Relaxed structures: P63mc AlN(11-20) on P2/c Lu2WO6(100)

2 cells of AlN(11-20) on 1 of Lu2WO6(100), with [0001] along [010]; the film is strained by +4.8% and +3.4% in the plane and −1.7% along its normal. The learned potential PET-MAD placed the film on the substrate, for up to three pairs of terminations. DFT then relaxed up to 6 Å on each side of the interface, with the rest of the substrate held and the rest of the film rigid, and the same atoms of each slab alone.

The interface (48 Al, 24 Lu, 48 N, 72 O and 12 W atoms), relaxed in r2SCAN+rVV10:
204
Lattice="5.2086 0 0 0 11.1055 0 0 0 53.76" pbc="T T F"
O 0.632 6.899 6.829
O 4.827 1.663 6.862
Lu 1.063 3.224 7.445
O 3.104 10.812 7.655
O 2.074 5.017 7.879
W 4.008 1.035 8.363
O 2.671 2.423 8.424
W 1.251 6.793 8.419
O 2.709 7.952 8.508
O 5.172 2.927 9.132
O 0.294 8.325 9.16
Lu 1.792 9.831 9.188
O 0.232 0.312 9.266
Lu 3.547 4.454 9.372
O 5.096 5.864 9.408
O 2.907 0.546 10.143
O 2.461 6.074 10.279
Lu 4.005 7.578 10.559
Lu 1.265 1.981 10.695
O 2.772 3.5 11.108
O 2.453 9.113 11.087
O 0.137 3.743 11.74
O 5.092 9.329 11.715
Lu 1.642 5.328 12.099
Lu 3.568 10.828 12.108
O 5.039 1.336 12.159
O 0.17 6.928 12.172
W 3.932 3.013 12.684
W 1.277 8.565 12.684
O 2.504 1.693 12.758
O 2.705 7.246 12.758
O 3.386 4.669 13.333
O 1.823 10.222 13.333
O 0.727 5.125 14.168
O 4.481 10.677 14.168
Lu 0.957 1.065 14.276
Lu 4.252 6.618 14.276
O 4.481 2.559 14.383
O 0.727 8.112 14.383
O 1.823 3.015 15.219
O 3.386 8.568 15.219
O 2.504 0.438 15.794
O 2.705 5.991 15.794
W 1.277 4.671 15.867
W 3.932 10.224 15.867
O 5.023 0.779 16.361
Lu 3.568 2.396 16.42
O 0.185 6.331 16.361
Lu 1.641 7.948 16.42
O 5.043 3.934 16.808
O 0.165 9.486 16.808
O 2.411 4.149 17.447
O 2.797 9.702 17.447
Lu 1.242 0.105 17.877
Lu 3.966 5.658 17.877
O 2.797 1.613 18.308
O 2.411 7.166 18.308
O 0.165 1.829 18.946
O 5.043 7.382 18.946
Lu 1.641 3.367 19.334
Lu 3.568 8.92 19.334
O 0.185 4.984 19.393
O 5.023 10.537 19.393
W 3.932 1.091 19.887
W 1.277 6.644 19.887
O 2.705 5.325 19.96
O 2.504 10.878 19.96
O 3.386 2.748 20.535
O 1.823 8.301 20.535
O 0.727 3.204 21.371
O 4.481 8.757 21.371
Lu 4.252 4.697 21.478
Lu 0.957 10.25 21.478
O 4.481 0.638 21.586
O 0.727 6.191 21.586
O 1.823 1.094 22.422
O 3.386 6.647 22.422
O 2.692 4.087 23.008
O 2.509 9.609 22.99
W 1.282 2.747 23.053
W 3.924 8.301 23.056
O 5.034 9.96 23.535
Lu 3.59 0.449 23.649
O 0.158 4.419 23.562
Lu 1.633 6.026 23.64
O 5.084 2.021 24.038
O 0.145 7.554 23.986
O 2.45 2.265 24.646
O 2.74 7.724 24.642
Lu 3.959 3.785 25.066
Lu 1.19 9.282 25.117
O 2.709 10.807 25.436
O 2.283 5.204 25.612
O 0.068 11.028 26.12
Lu 1.565 1.4 26.348
O 4.943 5.469 26.262
O 4.822 8.597 26.412
Lu 3.398 7.03 26.53
O 5.169 2.897 26.692
O 2.453 8.945 27.12
W 3.867 10.151 27.077
W 1.119 4.771 27.3
O 2.36 3.359 27.402
O 3.142 0.803 27.684
O 1.885 6.247 27.979
Lu 4.065 2.567 28.486
O 4.622 9.982 28.683
O 0.029 4.431 28.779
N 5.04 1.379 30.169
N 2.65 5.005 30.291
Al 4.472 5.185 30.336
Al 1.797 6.653 30.296
N 5.202 6.836 30.281
Al 4.286 10.682 30.294
N 2.465 10.688 30.365
Al 1.618 1.114 30.534
N 2.473 2.274 31.721
Al 4.429 2.296 31.749
Al 1.872 4.099 31.709
N 5.126 4.069 31.741
N 2.507 7.802 31.656
Al 4.471 7.824 31.654
Al 1.817 9.608 31.69
N 5.069 9.663 31.703
N 5.084 1.297 33.244
Al 1.844 6.869 33.236
Al 1.842 1.286 33.306
N 2.489 5.043 33.271
Al 4.451 5.05 33.261
N 5.09 6.873 33.253
N 2.465 10.574 33.283
Al 4.422 10.564 33.258
N 2.486 2.271 34.784
Al 4.446 2.257 34.785
Al 1.837 4.101 34.781
N 5.087 4.076 34.783
N 2.481 7.815 34.773
Al 4.442 7.805 34.774
Al 1.83 9.631 34.79
N 5.082 9.629 34.785
Al 1.835 1.313 36.308
N 5.084 1.298 36.308
N 2.48 5.043 36.308
Al 4.44 5.028 36.308
Al 1.835 6.866 36.308
N 5.084 6.851 36.308
N 2.48 10.595 36.308
Al 4.44 10.581 36.308
N 2.48 2.266 37.833
Al 4.44 2.252 37.833
Al 1.835 4.089 37.833
N 5.084 4.075 37.833
N 2.48 7.819 37.833
Al 4.44 7.804 37.833
Al 1.835 9.642 37.833
N 5.084 9.628 37.833
Al 1.835 1.313 39.358
N 5.084 1.298 39.358
N 2.48 5.043 39.358
Al 4.44 5.028 39.358
Al 1.835 6.866 39.358
N 5.084 6.851 39.358
N 2.48 10.595 39.358
Al 4.44 10.581 39.358
N 2.48 2.266 40.882
Al 4.44 2.252 40.883
Al 1.835 4.089 40.883
N 5.084 4.075 40.883
N 2.48 7.819 40.882
Al 4.44 7.804 40.883
Al 1.835 9.642 40.883
N 5.084 9.628 40.883
Al 1.835 1.312 42.404
N 5.086 1.296 42.406
N 2.484 5.044 42.406
Al 4.441 5.029 42.405
N 5.086 6.849 42.406
Al 1.835 6.865 42.404
N 2.484 10.597 42.406
Al 4.441 10.582 42.405
N 2.482 2.254 43.927
Al 4.445 2.254 43.909
Al 1.84 4.085 43.908
N 5.085 4.084 43.927
N 2.482 7.807 43.927
Al 4.445 7.807 43.909
Al 1.84 9.638 43.908
N 5.085 9.637 43.927
Al 1.853 1.299 45.51
N 5.102 1.292 45.479
N 2.497 5.045 45.48
Al 4.458 5.041 45.508
N 5.102 6.844 45.479
Al 1.853 6.851 45.51
N 2.497 10.598 45.48
Al 4.458 10.594 45.508
Al 4.338 2.442 46.747
Al 1.733 3.897 46.749
Al 4.338 7.995 46.747
Al 1.733 9.45 46.749
N 2.56 2.306 46.903
N 5.163 4.033 46.901
N 2.56 7.858 46.903
N 5.163 9.585 46.901

The strained slab of P63mc AlN(11-20) alone (48 Al and 48 N atoms), relaxed in r2SCAN+rVV10:
96
Lattice="5.2086 0 0 0 11.1055 0 0 0 30.24" pbc="T T F"
N 5.147 1.26 6.802
N 2.542 5.085 6.802
N 5.147 6.813 6.802
N 2.542 10.638 6.802
Al 1.72 1.127 6.958
Al 4.324 5.218 6.958
Al 1.72 6.68 6.958
Al 4.324 10.771 6.958
N 2.482 2.272 8.235
Al 4.443 2.265 8.201
Al 1.839 4.08 8.201
N 5.087 4.073 8.235
N 2.482 7.825 8.235
Al 4.443 7.818 8.201
Al 1.839 9.633 8.201
N 5.087 9.626 8.235
Al 1.825 1.313 9.799
N 5.069 1.309 9.787
N 2.465 5.037 9.786
Al 4.429 5.032 9.799
Al 1.825 6.866 9.799
N 5.069 6.862 9.787
N 2.465 10.59 9.786
Al 4.429 10.585 9.799
N 2.469 2.271 11.309
Al 4.427 2.254 11.305
Al 1.824 4.092 11.304
N 5.074 4.075 11.309
N 2.469 7.824 11.309
Al 4.427 7.806 11.305
Al 1.824 9.645 11.304
N 5.074 9.628 11.309
Al 1.821 1.316 12.832
N 5.07 1.301 12.833
N 2.466 5.045 12.832
Al 4.426 5.031 12.832
Al 1.821 6.868 12.832
N 5.07 6.854 12.833
N 2.466 10.598 12.832
Al 4.426 10.583 12.832
N 2.466 2.269 14.357
Al 4.426 2.254 14.357
Al 1.821 4.092 14.357
N 5.07 4.077 14.358
N 2.466 7.822 14.357
Al 4.426 7.807 14.357
Al 1.821 9.645 14.357
N 5.07 9.63 14.358
Al 1.821 1.316 15.882
N 5.07 1.301 15.883
N 2.466 5.045 15.882
Al 4.426 5.031 15.882
Al 1.821 6.868 15.882
N 5.07 6.854 15.883
N 2.466 10.598 15.882
Al 4.426 10.583 15.882
N 2.466 2.269 17.407
Al 4.426 2.254 17.407
Al 1.821 4.092 17.407
N 5.07 4.077 17.407
N 2.466 7.822 17.407
Al 4.426 7.807 17.407
Al 1.821 9.645 17.407
N 5.07 9.63 17.407
Al 1.821 1.314 18.929
N 5.072 1.299 18.93
N 2.47 5.047 18.93
Al 4.427 5.031 18.929
Al 1.821 6.867 18.929
N 5.072 6.852 18.93
N 2.47 10.6 18.93
Al 4.427 10.584 18.929
Al 4.431 2.256 20.433
Al 1.826 4.088 20.432
Al 4.431 7.809 20.433
Al 1.826 9.64 20.432
N 2.468 2.257 20.451
N 5.071 4.087 20.451
N 2.468 7.81 20.451
N 5.071 9.639 20.451
Al 1.839 1.301 22.034
N 5.088 1.294 22.003
N 2.483 5.048 22.005
Al 4.444 5.043 22.032
N 5.088 6.847 22.003
Al 1.839 6.854 22.034
N 2.483 10.601 22.005
Al 4.444 10.596 22.032
Al 4.324 2.444 23.271
Al 1.719 3.9 23.274
Al 4.324 7.997 23.271
Al 1.719 9.453 23.274
N 2.546 2.308 23.427
N 5.149 4.035 23.426
N 2.546 7.861 23.427
N 5.149 9.588 23.426

The interface (48 Al, 24 Lu, 48 N, 72 O and 12 W atoms), relaxed in r2SCAN+rVV10:
204
Lattice="5.2086 0 0 0 11.1055 0 0 0 53.76" pbc="T T F"
O 4.794 1.45 6.856
O 4.37 4.449 7.101
Lu 0.748 3.287 7.218
O 1.747 5.357 7.683
O 2.905 10.811 7.677
W 3.883 1.038 8.339
O 2.578 2.432 8.412
O 2.698 7.945 8.629
W 1.388 6.66 8.857
O 0.241 8.171 8.915
Lu 3.655 4.357 9.009
O 5.128 2.796 9.119
Lu 1.645 9.888 9.191
O 0.024 0.209 9.326
O 5.152 5.829 9.745
O 2.737 0.485 10.173
O 2.481 6.039 10.242
Lu 1.265 2.019 10.627
Lu 4.029 7.631 10.581
O 2.819 3.528 11.061
O 2.414 9.063 11.054
O 5.097 9.324 11.623
O 0.186 3.718 11.773
O 5.027 1.335 12.123
Lu 1.634 5.259 12.126
Lu 3.556 10.86 12.051
O 0.186 6.939 12.165
O 2.504 1.693 12.727
W 3.932 3.013 12.653
O 2.705 7.246 12.727
W 1.277 8.565 12.653
O 3.386 4.669 13.301
O 1.823 10.222 13.301
O 0.727 5.125 14.137
O 4.481 10.677 14.137
Lu 0.957 1.065 14.245
Lu 4.252 6.618 14.245
O 4.481 2.559 14.352
O 0.727 8.112 14.352
O 1.823 3.015 15.188
O 3.386 8.568 15.188
O 2.504 0.438 15.763
W 1.277 4.671 15.836
O 2.705 5.991 15.763
W 3.932 10.224 15.836
O 5.023 0.779 16.33
O 0.185 6.331 16.33
Lu 3.568 2.396 16.389
Lu 1.641 7.948 16.389
O 5.043 3.934 16.777
O 0.165 9.486 16.777
O 2.411 4.149 17.416
O 2.797 9.702 17.416
Lu 1.242 0.105 17.846
Lu 3.966 5.658 17.846
O 2.797 1.613 18.276
O 2.411 7.166 18.276
O 0.165 1.829 18.915
O 5.043 7.382 18.915
Lu 1.641 3.367 19.303
Lu 3.568 8.92 19.303
O 0.185 4.984 19.361
O 5.023 10.537 19.361
W 3.932 1.091 19.856
O 2.705 5.325 19.929
W 1.277 6.644 19.856
O 2.504 10.878 19.929
O 3.386 2.748 20.504
O 1.823 8.301 20.504
O 0.727 3.204 21.34
O 4.481 8.757 21.34
Lu 4.252 4.697 21.447
Lu 0.957 10.25 21.447
O 4.481 0.638 21.555
O 0.727 6.191 21.555
O 1.823 1.094 22.39
O 3.386 6.647 22.39
O 2.699 4.102 22.993
W 3.928 8.289 23.028
O 2.486 9.576 22.955
W 1.282 2.768 23.05
Lu 3.599 0.533 23.499
O 5.009 9.958 23.521
O 0.182 4.429 23.565
Lu 1.668 6 23.673
O 5.052 2.043 23.96
O 0.187 7.556 23.953
O 2.454 2.237 24.62
O 2.846 7.757 24.667
Lu 1.211 9.198 25.017
Lu 3.969 3.82 25.14
O 2.805 10.76 25.297
O 2.374 5.302 25.635
O 0.217 10.977 25.997
O 5.068 5.47 26.351
Lu 1.61 1.447 26.5
O 0.134 2.942 26.54
O 4.936 8.595 26.546
Lu 3.472 6.933 26.636
W 3.844 10.136 26.673
O 2.509 8.943 27.045
O 2.621 3.418 27.243
W 1.212 4.658 27.447
O 3.47 0.44 27.731
O 1.827 6.335 28.003
O 1.182 1.622 28.528
Lu 4.359 2.277 28.489
O 5.04 4.304 28.672
N 2.174 4.734 29.986
Al 1.381 6.468 29.999
N 4.746 6.639 30.048
Al 1.262 0.892 30.136
Al 4.039 4.964 30.118
N 2.026 10.335 30.151
N 4.579 0.998 30.264
Al 3.781 10.491 30.412
Al 1.431 3.791 31.476
N 4.662 3.806 31.516
N 2.063 7.512 31.464
Al 4.023 7.543 31.491
Al 1.377 9.326 31.529
N 2.014 1.978 31.562
N 4.633 9.354 31.602
Al 3.955 2.008 31.671
N 2.054 4.752 33.047
Al 1.409 6.577 33.037
Al 1.385 1.021 33.106
Al 4.016 4.764 33.074
N 4.655 6.581 33.068
N 2.032 10.293 33.112
N 4.632 1.016 33.156
Al 3.99 10.293 33.165
N 2.046 1.988 34.62
Al 4 1.98 34.648
Al 1.408 3.814 34.593
N 4.652 3.801 34.602
N 2.049 7.519 34.59
Al 4.011 7.505 34.603
Al 1.404 9.342 34.621
N 4.656 9.326 34.639
Al 1.406 1.026 36.14
N 4.654 1.012 36.14
Al 4.011 4.741 36.14
N 2.051 4.756 36.14
Al 1.406 6.579 36.14
N 4.654 6.564 36.14
N 2.051 10.308 36.14
Al 4.011 10.294 36.14
N 2.051 1.979 37.665
Al 4.011 1.965 37.665
Al 1.406 3.802 37.665
N 4.654 3.788 37.665
N 2.051 7.532 37.665
Al 4.011 7.518 37.665
N 4.654 9.341 37.665
Al 1.406 9.355 37.665
Al 1.406 1.026 39.19
N 4.654 1.012 39.19
Al 4.011 4.741 39.19
N 2.051 4.756 39.19
Al 1.406 6.579 39.19
N 4.654 6.564 39.19
N 2.051 10.308 39.19
Al 4.011 10.294 39.19
N 2.051 1.979 40.715
Al 4.011 1.965 40.715
Al 1.406 3.802 40.715
N 4.654 3.788 40.715
N 2.051 7.532 40.715
Al 4.011 7.518 40.715
N 4.654 9.341 40.715
Al 1.406 9.355 40.715
Al 1.406 1.025 42.237
N 4.657 1.009 42.238
Al 4.012 4.742 42.237
N 2.054 4.757 42.238
Al 1.406 6.578 42.237
N 4.657 6.562 42.238
N 2.054 10.31 42.238
Al 4.012 10.295 42.237
Al 4.016 1.967 43.741
Al 1.411 3.798 43.74
Al 4.016 7.52 43.741
Al 1.411 9.351 43.74
N 2.052 1.967 43.759
N 4.656 3.797 43.759
N 2.052 7.52 43.759
N 4.656 9.35 43.759
Al 1.424 1.012 45.342
N 4.672 1.005 45.311
N 2.068 4.758 45.312
Al 4.028 4.754 45.34
Al 1.424 6.565 45.342
N 4.672 6.557 45.311
N 2.068 10.311 45.312
Al 4.028 10.307 45.34
Al 3.909 2.155 46.579
Al 1.304 3.61 46.581
Al 3.909 7.708 46.579
Al 1.304 9.163 46.581
N 2.131 2.019 46.735
N 4.734 3.746 46.734
N 2.131 7.572 46.735
N 4.734 9.299 46.734
